Relaxed structures from a DFT study of a free-standing (101) film of 5 cation layers cut from tetragonal (P42/nmc) HfO2; indexed on a 3.6 × 3.6 × 5.2 Å cell, in-plane lattice relaxed, with areas as cut, bare

They can include metastable forms, forms that only their symmetry keeps from distorting, and reference structures, such as a clean host or a free molecule. Many lattices were held, and may come from another functional. Learned potentials proposed many of the starting structures, and made any amorphous part.

A film (20 Hf and 40 O atoms), relaxed in r2SCAN+rVV10 with the lattice free:
60
Lattice="6.7391 0.0006 0 3.3701 5.6991 0 0 0 30" pbc="T T F"
O 3.369 5.448 6.997
O 6.738 5.448 6.997
O 5.054 2.927 7.286
O 8.423 2.927 7.286
Hf 1.683 0.855 7.718
Hf 5.053 0.856 7.718
Hf 3.369 3.676 8.293
Hf 6.738 3.677 8.293
O 3.369 1.637 8.687
O 6.738 1.638 8.687
O 5.054 4.948 9.033
O 8.424 4.948 9.033
O 3.37 3.631 10.436
O 6.739 3.631 10.436
O 1.685 1.319 10.912
O 5.054 1.319 10.912
Hf 5.055 4.932 11.141
Hf 8.424 4.933 11.141
Hf 3.369 2 11.851
Hf 6.739 2 11.851
O 3.37 5.612 12.097
O 6.74 5.612 12.097
O 5.055 3.336 12.535
O 8.425 3.337 12.535
O 3.37 1.973 13.951
O 6.74 1.973 13.951
O 5.056 5.399 14.416
O 8.425 5.399 14.416
Hf 5.056 3.311 14.629
Hf 8.425 3.311 14.629
Hf 3.37 0.37 15.372
Hf 6.74 0.37 15.372
O 3.371 3.98 15.585
O 6.74 3.981 15.585
O 1.686 1.708 16.049
O 5.056 1.708 16.049
O 3.371 0.345 17.466
O 6.741 0.345 17.466
O 5.057 3.768 17.904
O 8.426 3.768 17.904
Hf 1.687 1.682 18.149
Hf 5.057 1.682 18.149
Hf 3.372 4.448 18.859
Hf 6.742 4.448 18.859
O 3.372 2.363 19.088
O 6.741 2.363 19.088
O 1.687 0.05 19.565
O 5.057 0.05 19.565
O 3.373 4.433 20.968
O 6.742 4.433 20.968
O 1.688 2.044 21.313
O 5.058 2.044 21.313
Hf 1.688 0.005 21.708
Hf 5.058 0.005 21.708
Hf 3.373 2.826 22.282
Hf 6.743 2.826 22.282
O 3.373 0.755 22.715
O 6.742 0.755 22.715
O 5.058 3.932 23.003
O 8.428 3.933 23.003
